Relaxed structures: Fd-3m ZnAl2O4(111) on Fd-3m MgAl2O4(111)

2 cells of ZnAl2O4(111) on 2 of MgAl2O4(111), with [1-10] along [1-10]; the film is strained by +0.0% and +0.0% in the plane and +0.1% along its normal. The learned potential PET-MAD placed the film on the substrate, for up to three pairs of terminations. DFT then relaxed up to 6 Å on each side of the interface, with the rest of the substrate held and the rest of the film rigid, and the same atoms of each slab alone.

The interface (64 Al, 16 Mg, 128 O and 16 Zn atoms), relaxed in r2SCAN+rVV10:
224
Lattice="-2.8502 4.9368 0 -8.5507 -4.9368 0 0 0 50.4" pbc="T T F"
Al -5.713 3.282 6.836
Mg -5.799 -3.348 7.215
Mg -2.748 1.707 7.29
O -4.177 -2.411 7.637
O -2.879 -0.136 7.618
O -4.407 2.514 7.624
O -7.181 -2.414 7.916
O -8.531 -0.075 7.919
O -2.866 4.926 7.945
O -9.865 -2.407 7.961
O -5.688 0.008 7.952
Al -8.509 -3.26 8.816
Al -9.927 -0.804 8.816
Al -7.168 -0.848 8.786
Al -4.369 -0.79 8.923
Al -1.313 -0.759 8.949
Al -5.72 1.55 8.925
O -2.849 -1.643 9.711
O -8.523 -1.63 9.894
O -7.317 -4.224 10.043
O -4.382 0.762 9.995
O -5.647 -1.461 10.056
O -1.308 0.702 10.05
O -6.938 0.78 10.058
O -2.896 3.453 10.051
Mg -5.743 -3.316 10.624
Mg -2.808 1.669 10.674
Al -8.542 -4.932 11.226
Al -5.72 -0.011 11.246
Mg -2.849 -1.645 11.739
Mg -8.552 -1.647 11.787
O -8.551 -3.468 12.468
O -10.129 -0.734 12.468
O -6.972 -0.734 12.468
O -4.429 -0.734 12.468
O -1.272 -0.734 12.468
O -5.7 1.469 12.468
O -5.7 -3.291 12.593
O -2.85 1.646 12.593
Al -7.126 -4.114 13.569
Al -5.7 -1.646 13.569
Al -7.126 0.823 13.569
Al -4.275 0.823 13.569
Al -1.425 0.823 13.569
Al -2.85 3.291 13.569
O -5.7 0 14.545
O 0 0 14.545
O -6.972 -2.557 14.67
O -4.429 -2.557 14.67
O -8.551 0.177 14.67
O -2.85 0.177 14.67
O -4.122 2.38 14.67
O -1.578 2.38 14.67
Mg -8.551 -1.646 15.315
Mg -2.85 -1.646 15.315
Al -5.7 -3.291 15.897
Al -2.85 1.646 15.897
Mg -5.7 0 16.478
Mg 0 0 16.478
O -6.972 -4.026 17.123
O -5.701 -1.823 17.123
O -7.279 0.911 17.123
O -4.122 0.911 17.123
O -1.578 0.911 17.123
O -2.85 3.114 17.123
O -8.551 -1.646 17.248
O -2.85 -1.646 17.248
Al -7.126 -2.468 18.224
Al -4.275 -2.468 18.224
Al -8.551 0 18.224
Al -2.85 0 18.224
Al -4.275 2.468 18.224
Al -1.425 2.468 18.224
O -5.7 -3.291 19.2
O -2.85 1.646 19.2
O -8.551 -3.114 19.325
O -9.823 -0.911 19.325
O -7.279 -0.911 19.325
O -4.122 -0.911 19.325
O -1.578 -0.911 19.325
O -5.7 1.822 19.325
Mg -5.7 0 19.966
Mg 0 0 19.965
Al -8.551 -1.645 20.549
Al -2.85 -1.645 20.549
Mg -5.701 -3.291 21.133
Mg -2.85 1.646 21.133
O -9.822 -2.379 21.779
O -7.28 -2.379 21.779
O -4.121 -2.379 21.779
O -8.551 -0.178 21.779
O -2.85 -0.178 21.778
O -4.43 2.558 21.779
O -5.701 0 21.9
O 0 0 21.9
Al -8.551 -3.293 22.877
Al -9.978 -0.821 22.876
Al -7.124 -0.821 22.876
Al -4.277 -0.821 22.877
Al -1.424 -0.821 22.876
Al -5.701 1.644 22.876
O -8.551 -1.645 23.851
O -2.85 -1.645 23.851
O -7.279 -4.202 23.977
O -5.701 -1.468 23.977
O -6.973 0.735 23.977
O -4.429 0.735 23.977
O -1.272 0.735 23.977
O -2.85 3.469 23.977
Mg -5.701 -3.291 24.63
Mg -2.851 1.646 24.63
Al -5.701 0.001 25.189
Al 0 0.001 25.189
Zn -8.551 -1.645 25.792
Zn -2.85 -1.644 25.792
O -8.551 -3.475 26.432
O -10.136 -0.729 26.432
O -6.965 -0.729 26.432
O -4.436 -0.729 26.432
O -1.265 -0.729 26.432
O -5.701 1.461 26.432
O -5.701 -3.29 26.564
O -2.851 1.646 26.564
Al -7.124 -4.112 27.532
Al -5.701 -1.646 27.532
Al -7.128 0.825 27.532
Al -4.274 0.825 27.532
Al -1.427 0.825 27.532
Al -2.85 3.291 27.532
O -5.701 0.001 28.498
O -0.001 0.001 28.498
O -6.966 -2.559 28.634
O -4.434 -2.559 28.632
O -8.551 0.185 28.634
O -2.85 0.185 28.634
O -4.116 2.378 28.634
O -1.584 2.378 28.632
Zn -8.552 -1.645 29.281
Zn -2.851 -1.645 29.281
Al -5.7 -3.289 29.86
Al -2.85 1.647 29.86
Zn -5.703 0 30.437
Zn -0.003 0.001 30.437
O -6.971 -4.024 31.093
O -5.69 -1.829 31.089
O -7.281 0.926 31.089
O -4.121 0.913 31.093
O -1.581 0.926 31.089
O -2.84 3.108 31.089
O -8.543 -1.64 31.226
O -2.843 -1.64 31.226
Al -9.972 -2.466 32.189
Al -7.121 -2.464 32.189
Al -4.272 -2.466 32.189
Al -8.548 0.003 32.189
Al -2.848 0.003 32.189
Al -4.271 2.473 32.189
O -5.701 -3.289 33.152
O -2.85 1.647 33.152
O -8.552 -3.101 33.289
O -9.814 -0.918 33.289
O -7.274 -0.906 33.284
O -4.113 -0.919 33.289
O -1.574 -0.906 33.284
O -5.702 1.836 33.289
Zn -8.543 -4.931 33.94
Zn -5.693 0.006 33.94
Al -8.547 -1.642 34.518
Al -2.847 -1.642 34.518
Zn -5.701 -3.29 35.096
Zn -2.851 1.647 35.096
O -7.281 -2.365 35.746
O -8.54 -0.183 35.746
O -2.84 -0.183 35.746
O -4.431 2.571 35.746
O -9.822 -2.378 35.75
O -4.121 -2.378 35.75
O -8.543 -4.931 35.884
O -5.693 0.006 35.884
Al -8.548 -3.288 36.846
Al -9.971 -0.818 36.847
Al -7.122 -0.82 36.847
Al -4.271 -0.818 36.847
Al -1.422 -0.82 36.847
Al -5.698 1.649 36.846
O -8.551 -1.644 37.809
O -2.85 -1.644 37.809
O -7.274 -4.197 37.942
O -5.702 -1.456 37.946
O -6.963 0.727 37.947
O -4.424 0.74 37.942
O -1.263 0.727 37.947
O -2.852 3.481 37.946
Zn -2.846 1.65 38.642
Zn -5.689 -3.282 38.66
Al -8.52 -4.916 39.17
Al -5.715 -0.007 39.193
Zn -2.884 -1.663 39.729
Zn -8.5 -1.613 39.768
O -8.576 -3.464 40.369
O -10.141 -0.752 40.37
O -6.941 -0.716 40.398
O -4.4 -0.709 40.375
O -1.296 -0.747 40.404
O -5.666 1.485 40.375
O -5.707 -3.293 40.56
O -2.846 1.652 40.659
Al -4.363 0.774 41.46
Al -1.332 0.805 41.478
Al -2.821 3.385 41.479
Al -7.096 -4.095 41.636
Al -5.728 -1.66 41.626
Al -7.154 0.808 41.626
O -0.018 -0.007 42.449
O -7.017 -2.55 42.548
O -4.404 -2.541 42.522
O -5.666 0.023 42.458
O -8.571 0.135 42.547
O -2.809 0.17 42.738
O -4.109 2.422 42.743
O -1.54 2.405 42.724
Zn -2.923 -1.684 42.929
Zn -8.442 -1.583 43.014
Al -2.823 1.662 43.59

The strained slab of Fd-3m ZnAl2O4(111) alone (32 Al, 64 O and 16 Zn atoms), relaxed in r2SCAN+rVV10:
112
Lattice="-2.8502 4.9368 0 -8.5507 -4.9368 0 0 0 32" pbc="T T F"
Al -0.027 -0.014 7.009
Zn -2.981 -1.719 7.497
Zn -8.45 -1.585 7.548
O -8.601 -3.432 7.732
O -10.125 -0.792 7.732
O -1.326 -0.763 7.785
O -5.738 -3.311 8.043
O -6.986 -0.74 7.996
O -4.38 -0.734 7.971
O -5.678 1.514 7.971
O -2.833 1.658 8.057
Al -5.673 -1.624 8.905
Al -7.095 0.839 8.905
Al -4.305 0.808 8.898
Al -1.527 0.853 9.046
Al -2.877 3.191 9.046
Al -7.018 -4.05 9.074
O -8.545 -4.931 9.82
O -5.69 0.008 9.966
O -6.993 -2.57 10.135
O -4.457 -2.571 10.112
O -8.574 0.169 10.135
O -2.825 0.183 10.142
O -4.106 2.402 10.142
O -1.548 2.4 10.101
Zn -2.899 -1.672 10.767
Zn -8.511 -1.62 10.802
Al -5.676 -3.275 11.34
Al -2.878 1.632 11.361
Zn -8.548 -4.933 11.899
Zn -5.707 -0.001 11.878
O -6.971 -4.023 12.575
O -5.69 -1.828 12.571
O -7.281 0.926 12.571
O -4.121 0.914 12.575
O -1.581 0.926 12.571
O -2.84 3.108 12.571
O -8.544 -1.639 12.709
O -2.843 -1.639 12.709
Al -9.972 -2.465 13.671
Al -7.121 -2.463 13.671
Al -4.272 -2.465 13.671
Al -8.549 0.004 13.671
Al -2.848 0.004 13.671
Al -4.271 2.474 13.671
O -5.701 -3.289 14.634
O -2.85 1.648 14.634
O -8.552 -3.101 14.771
O -9.814 -0.918 14.771
O -7.274 -0.905 14.767
O -4.113 -0.918 14.771
O -1.574 -0.905 14.767
O -5.702 1.836 14.771
Zn -8.543 -4.931 15.422
Zn -5.693 0.006 15.422
Al -8.547 -1.642 16
Al -2.847 -1.642 16
Zn -5.701 -3.289 16.578
Zn -2.851 1.647 16.578
O -9.822 -2.377 17.232
O -7.281 -2.365 17.229
O -4.121 -2.377 17.232
O -8.541 -0.183 17.228
O -2.84 -0.183 17.228
O -4.431 2.572 17.229
O -8.544 -4.931 17.366
O -5.693 0.006 17.366
Al -8.549 -3.288 18.328
Al -9.972 -0.818 18.329
Al -7.122 -0.82 18.329
Al -4.271 -0.818 18.329
Al -1.422 -0.82 18.329
Al -5.698 1.649 18.328
O -8.551 -1.643 19.291
O -2.85 -1.643 19.291
O -7.274 -4.196 19.424
O -5.702 -1.455 19.428
O -6.964 0.728 19.429
O -4.424 0.741 19.424
O -1.263 0.728 19.429
O -2.852 3.482 19.428
Zn -5.689 -3.281 20.142
Zn -2.846 1.65 20.124
Al -8.52 -4.915 20.652
Al -5.715 -0.006 20.675
Zn -2.884 -1.662 21.211
Zn -8.501 -1.612 21.251
O -8.576 -3.463 21.851
O -10.141 -0.752 21.852
O -6.941 -0.715 21.88
O -4.4 -0.709 21.858
O -1.296 -0.746 21.887
O -5.666 1.485 21.857
O -5.707 -3.293 22.042
O -2.846 1.652 22.141
Al -4.363 0.775 22.942
Al -1.332 0.806 22.96
Al -2.821 3.386 22.961
Al -7.096 -4.094 23.118
Al -5.728 -1.659 23.108
Al -7.154 0.809 23.108
O -5.666 0.024 23.941
O -0.018 -0.006 23.931
O -7.017 -2.55 24.03
O -4.404 -2.541 24.004
O -8.571 0.136 24.029
O -2.809 0.171 24.22
O -4.109 2.423 24.225
O -1.54 2.405 24.206
Zn -2.923 -1.684 24.411
Zn -8.442 -1.582 24.496
Al -2.823 1.663 25.072
